Relaxed structures from a DFT study of an adlayer of Cp on Ru(10-11)

They can include metastable forms and reference structures, such as a clean host or a free molecule. Learned potentials proposed many of the starting structures, and made any amorphous part.

A slab (C30H30Ru96), relaxed in rev-vdW-DF2 with the first 48 atoms held:
156
Lattice="12.7002 0 0 -2.2867 12.4927 0 0 0 25" pbc="T T F"
Ru -0.196 1.928 6
Ru 6.154 1.928 6
Ru 1.54 4.01 6
Ru 7.89 4.01 6
Ru 3.275 6.092 6
Ru 9.625 6.092 6
Ru -1.339 8.174 6
Ru 5.011 8.174 6
Ru 0.396 10.256 6
Ru 6.746 10.256 6
Ru 2.132 12.338 6
Ru 8.482 12.338 6
Ru 2.401 1.528 6.343
Ru 8.751 1.528 6.343
Ru 4.136 3.61 6.343
Ru 10.486 3.61 6.343
Ru -0.478 5.692 6.343
Ru 5.872 5.692 6.343
Ru 1.257 7.774 6.343
Ru 7.607 7.774 6.343
Ru 2.993 9.856 6.343
Ru 9.343 9.856 6.343
Ru -1.622 11.938 6.343
Ru 4.728 11.938 6.343
Ru 4.419 1.61 8.058
Ru 10.769 1.61 8.058
Ru -0.196 3.692 8.058
Ru 6.154 3.692 8.058
Ru 1.54 5.774 8.058
Ru 7.89 5.774 8.058
Ru 3.275 7.856 8.058
Ru 9.625 7.856 8.058
Ru -1.339 9.939 8.058
Ru 5.011 9.939 8.058
Ru 0.396 12.021 8.058
Ru 6.746 12.021 8.058
Ru 0.665 1.21 8.401
Ru 7.015 1.21 8.401
Ru 2.401 3.292 8.401
Ru 8.751 3.292 8.401
Ru 4.136 5.374 8.401
Ru 10.486 5.374 8.401
Ru -0.478 7.456 8.401
Ru 5.872 7.456 8.401
Ru 1.257 9.539 8.401
Ru 7.607 9.539 8.401
Ru 2.993 11.621 8.401
Ru 9.343 11.621 8.401
Ru 2.662 1.308 10.118
Ru 9.023 1.31 10.148
Ru 4.4 3.388 10.1
Ru -0.212 5.486 10.105
Ru 6.141 5.458 10.125
Ru 7.879 7.557 10.084
Ru 3.268 9.643 10.124
Ru 9.61 9.624 10.141
Ru -1.338 11.71 10.094
Ru 10.749 3.393 10.154
Ru 1.508 7.551 10.156
Ru 5.002 11.714 10.161
Ru 5.282 0.893 10.482
Ru 11.632 0.887 10.482
Ru 0.635 2.999 10.486
Ru 7.016 2.977 10.486
Ru 2.383 5.05 10.484
Ru 8.726 5.08 10.51
Ru 10.496 7.149 10.517
Ru 4.11 7.153 10.498
Ru -0.486 9.243 10.475
Ru 5.856 9.216 10.47
Ru 1.28 11.301 10.495
Ru 7.602 11.321 10.456
Ru 2.7 3.009 12.141
Ru 10.801 5.133 12.134
Ru 6.156 7.184 12.112
Ru 7.888 9.22 12.086
Ru 1.595 9.255 12.149
Ru 9.625 11.351 12.119
Ru 1.005 0.909 12.172
Ru 7.361 0.978 12.182
Ru 9.107 3.03 12.205
Ru 4.479 5.063 12.166
Ru -0.132 7.214 12.205
Ru 3.347 11.318 12.174
Ru 9.934 0.539 12.434
Ru 3.558 0.553 12.41
Ru 5.276 2.642 12.399
Ru -0.474 10.968 12.434
Ru 11.654 2.607 12.481
Ru 0.676 4.692 12.487
Ru 7.033 4.715 12.496
Ru 2.466 6.731 12.479
Ru 8.737 6.778 12.498
Ru 4.204 8.848 12.485
Ru 10.501 8.926 12.64
Ru 5.973 10.975 12.729
C 6.008 1.312 14.049
C 5.043 0.181 14.062
C 1.619 1.271 14.23
C 0.197 1.607 14.249
C 2.385 2.544 14.234
C 9.796 3.64 14.228
C 10.501 4.954 14.24
C 5.267 5.582 14.2
C 5.602 7.019 14.2
C 1.378 8.863 14.229
C 8.014 9.035 14.19
C 0.654 10.117 14.223
C 9.107 11.119 14.164
C 7.335 0.768 14.309
C 1.398 3.65 14.297
C 8.354 3.913 14.254
C 3.846 5.461 14.33
C 0.394 7.755 14.253
C 9.327 9.649 14.338
C 3.526 11.449 14.301
C 7.638 11.379 14.328
C 0.062 3.054 14.35
C 8.18 5.373 14.371
C 9.49 5.997 14.364
C 4.337 7.769 14.367
C -0.933 8.361 14.361
C -0.767 9.833 14.353
C 6.976 10.059 14.399
H 5.713 2.29 14.511
C 3.255 6.766 14.491
C 4.933 11.804 14.511
H 4.097 0.317 14.623
H 12.166 0.958 14.72
H 3.406 4.562 14.731
H 5.865 4.805 14.685
H 7.89 8.071 14.676
H 1.085 10.995 14.695
H 1.962 0.395 14.79
H 8.116 1.33 14.823
H 3.307 2.6 14.825
H 10.165 2.787 14.808
H 7.687 3.245 14.798
H 11.438 5.099 14.779
H 0.584 6.854 14.843
H 6.439 7.361 14.802
H 2.301 8.814 14.796
H 9.755 11.759 14.772
H 1.594 4.524 14.925
H 3.104 10.611 14.853
H 7.43 5.779 15.043
H 9.668 6.87 14.992
H 4.341 8.635 15.048
H -1.36 10.475 15
H 7.333 12.173 15.022
H 12.049 3.458 15.063
H 11.076 7.891 15.057
H 6.206 9.822 15.136
H 2.437 6.888 15.201
H 9.85 9.344 15.258
H 5.405 11.403 15.415

A slab (C30H30Ru96), relaxed in rev-vdW-DF2 with the first 48 atoms held:
156
Lattice="12.7002 0 0 -2.2867 12.4927 0 0 0 25" pbc="T T F"
Ru -0.196 1.928 6
Ru 6.154 1.928 6
Ru 1.54 4.01 6
Ru 7.89 4.01 6
Ru 3.275 6.092 6
Ru 9.625 6.092 6
Ru -1.339 8.174 6
Ru 5.011 8.174 6
Ru 0.396 10.256 6
Ru 6.746 10.256 6
Ru 2.132 12.338 6
Ru 8.482 12.338 6
Ru 2.401 1.528 6.343
Ru 8.751 1.528 6.343
Ru 4.136 3.61 6.343
Ru 10.486 3.61 6.343
Ru -0.478 5.692 6.343
Ru 5.872 5.692 6.343
Ru 1.257 7.774 6.343
Ru 7.607 7.774 6.343
Ru 2.993 9.856 6.343
Ru 9.343 9.856 6.343
Ru -1.622 11.938 6.343
Ru 4.728 11.938 6.343
Ru 4.419 1.61 8.058
Ru 10.769 1.61 8.058
Ru -0.196 3.692 8.058
Ru 6.154 3.692 8.058
Ru 1.54 5.774 8.058
Ru 7.89 5.774 8.058
Ru 3.275 7.856 8.058
Ru 9.625 7.856 8.058
Ru -1.339 9.939 8.058
Ru 5.011 9.939 8.058
Ru 0.396 12.021 8.058
Ru 6.746 12.021 8.058
Ru 0.665 1.21 8.401
Ru 7.015 1.21 8.401
Ru 2.401 3.292 8.401
Ru 8.751 3.292 8.401
Ru 4.136 5.374 8.401
Ru 10.486 5.374 8.401
Ru -0.478 7.456 8.401
Ru 5.872 7.456 8.401
Ru 1.257 9.539 8.401
Ru 7.607 9.539 8.401
Ru 2.993 11.621 8.401
Ru 9.343 11.621 8.401
Ru 9.025 1.318 10.086
Ru 4.411 3.4 10.086
Ru -0.204 5.482 10.086
Ru 7.882 7.565 10.086
Ru 3.268 9.647 10.086
Ru -1.347 11.729 10.086
Ru 2.667 1.293 10.154
Ru 10.753 3.376 10.153
Ru 6.138 5.458 10.154
Ru 1.524 7.54 10.153
Ru 9.609 9.622 10.153
Ru 4.994 11.704 10.153
Ru 5.254 0.915 10.498
Ru 11.634 0.885 10.487
Ru 0.639 2.997 10.498
Ru 7.019 2.967 10.488
Ru 2.405 5.049 10.487
Ru 8.725 5.079 10.498
Ru 10.491 7.131 10.487
Ru 4.11 7.162 10.498
Ru -0.504 9.244 10.498
Ru 5.876 9.213 10.487
Ru 1.262 11.295 10.487
Ru 7.581 11.326 10.498
Ru 7.336 0.955 12.112
Ru 2.721 3.037 12.112
Ru 10.807 5.119 12.112
Ru 6.193 7.201 12.112
Ru 1.578 9.284 12.112
Ru 9.664 11.366 12.112
Ru 1.038 0.908 12.184
Ru 9.124 2.991 12.184
Ru 4.509 5.072 12.183
Ru -0.106 7.155 12.184
Ru 7.98 9.237 12.183
Ru 3.365 11.319 12.184
Ru 3.596 0.53 12.521
Ru 9.926 0.519 12.485
Ru 5.311 2.601 12.486
Ru 11.682 2.612 12.522
Ru 0.697 4.683 12.486
Ru 7.067 4.694 12.522
Ru 2.453 6.776 12.522
Ru 8.783 6.765 12.486
Ru 4.168 8.847 12.485
Ru 10.539 8.858 12.522
Ru -0.447 10.93 12.485
Ru 5.924 10.94 12.522
C 6.978 0.784 14.216
C 1.763 1.504 14.194
C 2.361 2.866 14.216
C 9.85 3.588 14.194
C 10.448 4.949 14.217
C 5.236 5.668 14.193
C 5.833 7.031 14.216
C 0.621 7.75 14.194
C 1.219 9.112 14.216
C 8.706 9.833 14.194
C 9.304 11.195 14.216
C 4.092 11.916 14.193
C 0.312 1.656 14.255
C 8.398 3.738 14.255
C 3.784 5.818 14.255
C -0.831 7.901 14.255
C 7.254 9.983 14.255
C 2.64 12.066 14.254
C 4.63 0.99 14.42
C 5.875 1.752 14.373
C 0.014 3.072 14.422
C 1.259 3.834 14.373
C 8.101 5.154 14.421
C 9.345 5.917 14.373
C 3.485 7.234 14.422
C 4.73 7.998 14.373
C -1.129 9.318 14.421
C 0.117 10.08 14.373
C 6.957 11.399 14.422
C 8.201 12.162 14.373
H 2.177 0.67 14.766
H 12.418 0.9 14.754
H 7.909 0.964 14.76
H 10.263 2.754 14.767
H 3.293 3.045 14.759
H 7.805 2.982 14.753
H 5.65 4.835 14.766
H 3.191 5.062 14.753
H 11.379 5.129 14.759
H 1.034 6.917 14.767
H 11.276 7.146 14.753
H 6.764 7.211 14.759
H 9.12 9 14.767
H 6.661 9.227 14.753
H 2.15 9.292 14.759
H 4.505 11.082 14.767
H 2.047 11.311 14.753
H 10.235 11.375 14.759
H 10.594 0.528 15.049
H 5.981 2.611 15.049
H 1.366 4.693 15.048
H 9.452 6.776 15.049
H 4.835 8.857 15.048
H 0.223 10.939 15.048
H 3.868 1.298 15.13
H 11.953 3.38 15.133
H 7.339 5.461 15.132
H 2.724 7.541 15.133
H 10.81 9.625 15.132
H 6.195 11.706 15.132

A slab (C30H30Ru96), relaxed in rev-vdW-DF2 with the first 48 atoms held:
156
Lattice="12.7002 0 0 -2.2867 12.4927 0 0 0 25" pbc="T T F"
Ru -0.196 1.928 6
Ru 6.154 1.928 6
Ru 1.54 4.01 6
Ru 7.89 4.01 6
Ru 3.275 6.092 6
Ru 9.625 6.092 6
Ru -1.339 8.174 6
Ru 5.011 8.174 6
Ru 0.396 10.256 6
Ru 6.746 10.256 6
Ru 2.132 12.338 6
Ru 8.482 12.338 6
Ru 2.401 1.528 6.343
Ru 8.751 1.528 6.343
Ru 4.136 3.61 6.343
Ru 10.486 3.61 6.343
Ru -0.478 5.692 6.343
Ru 5.872 5.692 6.343
Ru 1.257 7.774 6.343
Ru 7.607 7.774 6.343
Ru 2.993 9.856 6.343
Ru 9.343 9.856 6.343
Ru -1.622 11.938 6.343
Ru 4.728 11.938 6.343
Ru 4.419 1.61 8.058
Ru 10.769 1.61 8.058
Ru -0.196 3.692 8.058
Ru 6.154 3.692 8.058
Ru 1.54 5.774 8.058
Ru 7.89 5.774 8.058
Ru 3.275 7.856 8.058
Ru 9.625 7.856 8.058
Ru -1.339 9.939 8.058
Ru 5.011 9.939 8.058
Ru 0.396 12.021 8.058
Ru 6.746 12.021 8.058
Ru 0.665 1.21 8.401
Ru 7.015 1.21 8.401
Ru 2.401 3.292 8.401
Ru 8.751 3.292 8.401
Ru 4.136 5.374 8.401
Ru 10.486 5.374 8.401
Ru -0.478 7.456 8.401
Ru 5.872 7.456 8.401
Ru 1.257 9.539 8.401
Ru 7.607 9.539 8.401
Ru 2.993 11.621 8.401
Ru 9.343 11.621 8.401
Ru 2.67 1.306 10.121
Ru 9.012 1.305 10.095
Ru 4.407 3.386 10.139
Ru 10.76 3.392 10.135
Ru -0.219 5.468 10.129
Ru 6.141 5.456 10.137
Ru 1.514 7.56 10.127
Ru 7.879 7.552 10.129
Ru 3.272 9.627 10.139
Ru 9.601 9.624 10.117
Ru -1.349 11.727 10.145
Ru 5.008 11.699 10.175
Ru 5.268 0.888 10.475
Ru 11.612 0.904 10.502
Ru 0.67 2.977 10.474
Ru 6.999 2.976 10.482
Ru 2.404 5.061 10.478
Ru 8.735 5.077 10.486
Ru 4.125 7.14 10.488
Ru 10.484 7.149 10.501
Ru -0.509 9.246 10.487
Ru 5.848 9.223 10.456
Ru 1.26 11.303 10.499
Ru 7.603 11.311 10.504
Ru 7.355 0.977 12.105
Ru 9.07 3.015 12.089
Ru 4.495 5.122 12.149
Ru 10.828 5.097 12.149
Ru 6.24 7.15 12.129
Ru 0.978 0.928 12.207
Ru 2.725 3.012 12.168
Ru -0.149 7.184 12.162
Ru 1.611 9.25 12.196
Ru 7.957 9.242 12.171
Ru 3.314 11.345 12.19
Ru 9.641 11.383 12.159
Ru 3.542 0.551 12.428
Ru 0.671 4.708 12.424
Ru 2.424 6.81 12.418
Ru 9.941 0.544 12.457
Ru 11.658 2.637 12.487
Ru 7.061 4.66 12.496
Ru 8.809 6.768 12.536
Ru 4.188 8.859 12.457
Ru 10.537 8.927 12.459
Ru -0.451 10.956 12.464
Ru 5.902 10.958 12.635
Ru 5.317 2.632 12.691
H 9.114 3.097 13.882
C 8.598 4.165 13.984
H 10.693 5.04 14.031
C 5.021 0.073 14.121
C 2.186 4.276 14.053
C 3.082 5.464 14.071
C 5.537 7.894 14.128
C 7.265 0.85 14.201
C 9.564 5.296 14.162
C 6.906 7.357 14.176
C -1.018 8.134 14.239
C 7.843 8.501 14.216
C 7.041 9.737 14.235
C 0.583 9.885 14.249
C 0.39 0.289 14.255
C 5.851 1.306 14.289
C 3.013 3.09 14.295
C 4.444 4.973 14.269
C 0.311 7.518 14.251
C 1.31 8.613 14.259
C 5.61 9.352 14.276
C -0.872 9.604 14.295
C 3.6 11.42 14.308
C 9.542 12.008 14.268
C 10.714 0.473 14.448
C 0.036 1.704 14.358
C 5.015 11.888 14.414
C 11.297 1.826 14.498
C 4.413 3.524 14.485
H 1.174 4.351 14.526
H 4.007 0.06 14.581
H 2.771 6.364 14.64
H 8.011 1.452 14.728
H 7.089 6.45 14.749
H 4.743 7.365 14.653
H 10.861 7.631 14.743
H 2.644 2.208 14.823
H 0.712 2.433 14.79
H 5.2 5.547 14.8
H 0.473 6.605 14.832
H 2.233 8.528 14.843
H 8.755 8.46 14.818
H 3.251 10.52 14.816
H 7.411 10.576 14.823
H 0.999 10.734 14.79
H 9.493 11.053 14.802
H -1.011 12.408 14.78
H -1.496 10.17 14.99
H 9.874 0.216 15.103
H 10.843 2.628 15.089
H 4.994 9.752 15.078
C 7.757 4.156 15.156
H 5.651 1.76 15.272
H 5.616 11.549 15.272
H 4.901 3.2 15.409
H 6.981 3.427 15.364
C 9.323 5.803 15.498
C 8.224 5.145 16.049
H 9.896 6.577 16.006
H 7.783 5.369 17.021

A slab (C30H30Ru96), relaxed in rev-vdW-DF2 with the first 48 atoms held:
156
Lattice="12.7002 0 0 -2.2867 12.4927 0 0 0 25" pbc="T T F"
Ru -0.196 1.928 6
Ru 6.154 1.928 6
Ru 1.54 4.01 6
Ru 7.89 4.01 6
Ru 3.275 6.092 6
Ru 9.625 6.092 6
Ru -1.339 8.174 6
Ru 5.011 8.174 6
Ru 0.396 10.256 6
Ru 6.746 10.256 6
Ru 2.132 12.338 6
Ru 8.482 12.338 6
Ru 2.401 1.528 6.343
Ru 8.751 1.528 6.343
Ru 4.136 3.61 6.343
Ru 10.486 3.61 6.343
Ru -0.478 5.692 6.343
Ru 5.872 5.692 6.343
Ru 1.257 7.774 6.343
Ru 7.607 7.774 6.343
Ru 2.993 9.856 6.343
Ru 9.343 9.856 6.343
Ru -1.622 11.938 6.343
Ru 4.728 11.938 6.343
Ru 4.419 1.61 8.058
Ru 10.769 1.61 8.058
Ru -0.196 3.692 8.058
Ru 6.154 3.692 8.058
Ru 1.54 5.774 8.058
Ru 7.89 5.774 8.058
Ru 3.275 7.856 8.058
Ru 9.625 7.856 8.058
Ru -1.339 9.939 8.058
Ru 5.011 9.939 8.058
Ru 0.396 12.021 8.058
Ru 6.746 12.021 8.058
Ru 0.665 1.21 8.401
Ru 7.015 1.21 8.401
Ru 2.401 3.292 8.401
Ru 8.751 3.292 8.401
Ru 4.136 5.374 8.401
Ru 10.486 5.374 8.401
Ru -0.478 7.456 8.401
Ru 5.872 7.456 8.401
Ru 1.257 9.539 8.401
Ru 7.607 9.539 8.401
Ru 2.993 11.621 8.401
Ru 9.343 11.621 8.401
Ru 2.676 1.299 10.128
Ru 9.005 1.332 10.114
Ru 4.403 3.371 10.134
Ru 10.753 3.368 10.134
Ru 6.142 5.472 10.143
Ru 7.859 7.554 10.111
Ru 3.263 9.633 10.143
Ru -1.348 11.709 10.12
Ru 4.985 11.716 10.121
Ru -0.185 5.46 10.171
Ru 1.543 7.532 10.155
Ru 9.62 9.638 10.165
Ru 5.271 0.886 10.478
Ru 11.607 0.87 10.492
Ru 0.627 2.992 10.487
Ru 7.001 2.999 10.479
Ru 2.39 5.056 10.496
Ru 8.766 5.065 10.485
Ru 4.131 7.157 10.472
Ru 10.47 7.156 10.496
Ru -0.482 9.22 10.477
Ru 5.868 9.232 10.487
Ru 1.242 11.318 10.468
Ru 7.586 11.322 10.5
Ru 1 0.917 12.144
Ru 7.326 0.979 12.122
Ru 4.447 5.119 12.123
Ru 1.567 9.269 12.104
Ru 3.336 11.354 12.136
Ru 2.743 2.99 12.152
Ru 9.063 3.012 12.196
Ru 10.786 5.137 12.161
Ru -0.128 7.15 12.181
Ru 6.208 7.178 12.157
Ru 7.9 9.305 12.15
Ru 9.636 11.334 12.199
Ru 3.622 0.547 12.495
Ru 9.906 0.526 12.488
Ru 11.645 2.592 12.471
Ru 5.315 2.652 12.494
Ru 0.707 4.646 12.534
Ru 7.041 4.747 12.48
Ru 8.778 6.796 12.477
Ru 4.182 8.866 12.516
Ru 10.535 8.857 12.486
Ru -0.466 10.968 12.516
Ru 5.879 10.995 12.492
Ru 2.455 6.776 12.58
H 1.426 9.503 13.997
C 1.034 10.578 13.99
C 1.741 1.921 14.059
C 8.106 2.31 14.13
C 4.09 6.229 14.118
H 3.17 11.286 14.069
C 2.074 11.637 14.088
C 0.331 1.535 14.209
C 6.681 1.874 14.215
C 1.821 3.385 14.228
C -0.619 6.54 14.213
C 4.859 7.515 14.165
C 8.103 3.77 14.29
H 4.595 5.259 14.294
C 10.826 5.765 14.256
C -0.945 7.947 14.278
C 7.969 9.791 14.259
C 8.918 10.943 14.26
C 9.719 6.742 14.424
C 6.628 10.329 14.441
C 8.108 12.168 14.421
C -0.448 2.728 14.522
C 5.857 3.049 14.524
C 6.749 4.225 14.55
H 5.897 7.522 14.543
C 10.333 8.084 14.488
C 6.701 11.763 14.508
H 0.066 0.553 14.599
H 6.432 0.903 14.647
H 2.497 1.323 14.56
C 0.485 3.854 14.556
C 3.891 8.536 14.622
H 8.85 1.748 14.696
H 2.705 3.829 14.69
H 8.965 4.292 14.689
H 0.278 6.24 14.738
C 2.784 6.453 14.716
H -0.228 8.645 14.685
H 10.803 4.835 14.831
H 8.189 8.871 14.799
H 9.852 10.865 14.828
C 2.65 7.839 14.911
H 10.77 0.506 15.026
H 5.871 9.757 14.966
C 0.013 10.92 14.971
H 5.943 12.361 15.012
H 8.88 6.497 15.092
H 11.378 2.692 15.181
H 4.978 2.981 15.176
H 6.552 5.1 15.178
H 2.159 5.695 15.178
H 9.961 8.859 15.157
H 4.139 9.429 15.199
C 1.725 12.444 15.245
H 0.336 4.639 15.296
H -0.828 10.307 15.282
H 1.81 8.292 15.438
H 4.606 0.766 15.654
C 0.498 12.011 15.74
H -0.039 12.469 16.571

A slab (C35H35Ru96), relaxed in rev-vdW-DF2 with the first 48 atoms held:
166
Lattice="12.7002 0 0 -2.2867 12.4927 0 0 0 25" pbc="T T F"
Ru -0.196 1.928 6
Ru 6.154 1.928 6
Ru 1.54 4.01 6
Ru 7.89 4.01 6
Ru 3.275 6.092 6
Ru 9.625 6.092 6
Ru -1.339 8.174 6
Ru 5.011 8.174 6
Ru 0.396 10.256 6
Ru 6.746 10.256 6
Ru 2.132 12.338 6
Ru 8.482 12.338 6
Ru 2.401 1.528 6.343
Ru 8.751 1.528 6.343
Ru 4.136 3.61 6.343
Ru 10.486 3.61 6.343
Ru -0.478 5.692 6.343
Ru 5.872 5.692 6.343
Ru 1.257 7.774 6.343
Ru 7.607 7.774 6.343
Ru 2.993 9.856 6.343
Ru 9.343 9.856 6.343
Ru -1.622 11.938 6.343
Ru 4.728 11.938 6.343
Ru 4.419 1.61 8.058
Ru 10.769 1.61 8.058
Ru -0.196 3.692 8.058
Ru 6.154 3.692 8.058
Ru 1.54 5.774 8.058
Ru 7.89 5.774 8.058
Ru 3.275 7.856 8.058
Ru 9.625 7.856 8.058
Ru -1.339 9.939 8.058
Ru 5.011 9.939 8.058
Ru 0.396 12.021 8.058
Ru 6.746 12.021 8.058
Ru 0.665 1.21 8.401
Ru 7.015 1.21 8.401
Ru 2.401 3.292 8.401
Ru 8.751 3.292 8.401
Ru 4.136 5.374 8.401
Ru 10.486 5.374 8.401
Ru -0.478 7.456 8.401
Ru 5.872 7.456 8.401
Ru 1.257 9.539 8.401
Ru 7.607 9.539 8.401
Ru 2.993 11.621 8.401
Ru 9.343 11.621 8.401
Ru 2.657 1.325 10.102
Ru 4.405 3.381 10.13
Ru 10.748 3.375 10.13
Ru -0.206 5.477 10.132
Ru 6.151 5.461 10.13
Ru 7.887 7.539 10.141
Ru -1.364 11.715 10.127
Ru 5.019 11.717 10.142
Ru 9.021 1.301 10.17
Ru 1.538 7.552 10.158
Ru 3.264 9.618 10.168
Ru 9.616 9.634 10.15
Ru 5.281 0.877 10.496
Ru 11.617 0.895 10.488
Ru 0.648 2.995 10.473
Ru 6.991 2.979 10.494
Ru 2.392 5.071 10.479
Ru 8.747 5.051 10.48
Ru 4.132 7.153 10.484
Ru 10.474 7.162 10.465
Ru -0.476 9.227 10.49
Ru 5.849 9.244 10.476
Ru 1.24 11.312 10.489
Ru 7.607 11.313 10.498
Ru 0.978 0.986 12.139
Ru 4.429 5.127 12.116
Ru 10.782 5.112 12.11
Ru -0.134 7.192 12.143
Ru 6.215 7.165 12.146
Ru 7.938 9.249 12.145
Ru 7.372 0.942 12.21
Ru 2.723 3.016 12.165
Ru 9.072 3.006 12.178
Ru 1.585 9.281 12.199
Ru 3.281 11.374 12.165
Ru 9.681 11.353 12.169
Ru 0.695 4.733 12.444
Ru 3.574 0.542 12.459
Ru 10 0.54 12.534
Ru 5.283 2.647 12.479
Ru 11.645 2.66 12.473
Ru 7.026 4.717 12.485
Ru 2.444 6.747 12.548
Ru 8.803 6.751 12.517
Ru 4.206 8.873 12.493
Ru 10.524 8.885 12.524
Ru 5.913 10.948 12.487
Ru -0.479 11.001 12.461
C 11.278 7.469 14.008
C 6.901 8.22 14.04
C 7.936 2.129 14.114
C 1.682 2.206 14.073
H 10.882 5.258 14.131
C 10.395 6.273 14.075
H -0.302 7.287 14.13
C 0.248 1.875 14.193
C 8.062 3.602 14.23
C 1.779 3.667 14.19
C 5.478 7.929 14.212
C 7.068 9.673 14.187
C 2.01 10 14.227
C 6.501 1.823 14.257
H 3.115 7.582 14.311
C 0.581 10.24 14.281
H 9.546 10.747 14.324
C 2.7 11.302 14.281
C 0.356 11.675 14.422
H 7.216 12.155 14.4
C 1.667 12.333 14.448
C -0.486 3.097 14.5
C 5.774 3.054 14.536
C 0.463 4.21 14.501
C 6.745 4.163 14.531
C 5.771 10.254 14.523
H -0.061 0.92 14.601
H 2.669 4.146 14.585
H 5.146 6.987 14.638
H 7.598 7.572 14.553
C 4.805 9.162 14.561
H 6.187 0.872 14.676
H 8.64 1.527 14.677
H 2.386 1.619 14.66
H 8.972 4.031 14.651
H 7.953 10.075 14.671
C 10.469 0.024 14.809
C 2.614 6.742 14.843
C 10.636 8.483 14.845
H 2.363 9.163 14.816
H -0.034 9.496 14.766
H 3.632 11.39 14.842
H -0.509 12.086 14.947
C 9.291 11.594 14.977
H 4.134 0.712 15.086
H 11.325 3.079 15.135
H 0.35 5.099 15.126
H 4.366 5.333 15.104
C 9.384 6.558 15.079
H 4.873 3.074 15.157
H 6.615 5.045 15.168
H -1.633 9.406 15.216
H 5.699 11.094 15.223
H 4.006 9.157 15.3
C 3.477 5.795 15.534
H 8.673 5.843 15.485
C 9.559 7.863 15.531
H 0.807 7.837 15.689
C 1.581 7.084 15.811
C 10.47 0.846 15.994
H 9.744 1.617 16.248
C 9.942 11.885 16.174
H 8.945 8.363 16.28
H -1.889 11.37 16.583
C 11.527 0.462 16.808
C 2.957 5.535 16.785
C 1.78 6.343 16.959
H 3.368 4.846 17.522
H 11.772 0.892 17.778
H 1.167 6.384 17.858
